Relaxed surfaces of InSb2Te (P4/mmm)

Miller indices refer to the conventional cell with roughly a = 4.3 Å, c = 6.0 Å. A slab's termination, or an adsorbate's site, needn't be the most stable one. Unless it was free, the lattice is the bulk crystal's, which may come from another functional.

A (001) slab (3 In, 6 Sb and 3 Te atoms), relaxed in LDA with the first 4 atoms held:
12
Lattice="4.3111 0 0 0 4.3111 0 0 0 29.4838" pbc="T T F"
Sb 0 0 13.228
Sb 2.156 2.156 13.228
In 0 0 16.256
Te 2.156 2.156 16.256
Sb 0 0 7.302
Sb 2.156 2.156 7.26
In 0 0 10.218
Te 2.156 2.156 10.25
Sb 0 0 19.202
Sb 2.156 2.156 19.293
In 0 0 22.119
Te 2.156 2.156 22.4

A (110) slab (5 In, 10 Sb and 5 Te atoms), relaxed in LDA with the first 4 atoms held:
20
Lattice="6.0575 0 0 0 6.0969 0 0 0 26.5337" pbc="T T F"
In 0 0 13.267
Sb 3.029 0 13.267
Te 0 3.048 13.267
Sb 3.029 3.048 13.267
Te 0 3.048 7.119
Sb 3.029 0 7.21
In 0 0 7.258
Sb 3.029 3.048 7.286
In 0 3.048 10.146
Te 0 0 10.231
Sb 3.029 0 10.152
Sb 3.029 3.048 10.171
Te 0 0 16.303
Sb 3.029 0 16.381
In 0 3.048 16.388
Sb 3.029 3.048 16.363
Sb 3.029 3.048 19.248
In 0 0 19.276
Sb 3.029 0 19.324
Te 0 3.048 19.414

A (310) slab (8 In, 16 Sb and 8 Te atoms), relaxed in LDA with the first 12 atoms held:
32
Lattice="6.0575 0 0 0 13.633 0 0 0 25.2464" pbc="T T F"
Te 0 0 11.26
Sb 3.029 0 11.26
In 0 6.816 11.26
Sb 3.029 6.816 11.26
In 0 2.727 12.623
Sb 3.029 2.727 12.623
Te 0 9.543 12.623
Sb 3.029 9.543 12.623
Te 0 5.453 13.986
Sb 3.029 5.453 13.986
In 0 12.27 13.986
Sb 3.029 12.27 13.986
Te 0 12.353 7.174
Sb 3.029 12.32 7.309
Sb 3.029 1.24 8.596
In 0 1.289 8.627
Te 0 8.114 8.614
Sb 3.029 8.157 8.729
In 0 10.848 9.682
Sb 3.029 10.841 9.754
Te 0 4.089 9.865
Sb 3.029 4.08 10.119
Sb 3.029 8.129 15.187
In 0 8.3 15.27
Te 0 1.384 15.371
Sb 3.029 1.568 15.698
In 0 4.088 16.618
Sb 3.029 4.289 16.679
Sb 3.029 11.213 16.674
Te 0 10.894 16.773
In 0 13.56 17.958
Sb 3.029 0.06 18.148

A (210) slab (14 In, 28 Sb and 14 Te atoms), relaxed in LDA with the first 20 atoms held:
56
Lattice="9.64 0 0 0 12.115 0 0 0 27.836" pbc="T T F"
In 5.784 0 11.99
Sb 5.784 3.029 11.99
In 5.784 6.058 11.99
Sb 5.784 9.086 11.99
Te 8.676 0 12.954
Sb 8.676 3.029 12.954
Te 8.676 6.058 12.954
Sb 8.676 9.086 12.954
In 1.928 0 13.918
Sb 1.928 3.029 13.918
In 1.928 6.058 13.918
Sb 1.928 9.086 13.918
Te 4.82 0 14.882
Sb 4.82 3.029 14.882
Te 4.82 6.058 14.882
Sb 4.82 9.086 14.882
In 7.712 0 15.846
Sb 7.712 3.029 15.846
In 7.712 6.058 15.846
Sb 7.712 9.086 15.846
Te 0.92 11.991 7.144
Sb 1.054 9.23 7.337
In 3.67 0.021 8.227
Sb 3.828 2.968 8.204
In 3.824 6.121 8.181
Sb 3.793 9.165 8.151
Te 6.692 0.006 9.106
Sb 6.505 3.027 9.15
Te 6.681 6.06 9.057
Sb 6.755 9.093 9.274
In 9.529 0.08 9.885
Sb 9.62 9.173 10.021
In 9.543 6.115 10.082
Sb 9.623 3.037 10.204
Sb 2.806 3.023 10.935
Te 2.881 6.056 11.038
Sb 2.916 9.084 11.034
Te 2.846 12.102 11.068
Sb 0.94 3.027 16.802
Te 1.01 6.044 16.768
Te 0.975 12.113 16.798
Sb 1.05 9.081 16.901
Sb 3.873 9.094 17.632
In 3.953 0.058 17.754
Sb 3.876 3.116 17.815
In 3.967 6.137 17.951
Sb 6.741 3.036 18.562
Te 6.804 6.064 18.73
Sb 6.99 9.084 18.686
Te 6.815 0.003 18.778
In 0.186 6.079 19.609
Sb 0.027 9.026 19.632
In 0.032 0.063 19.654
Sb 0.063 3.107 19.685
Sb 2.802 3.172 20.499
Te 2.936 5.934 20.692
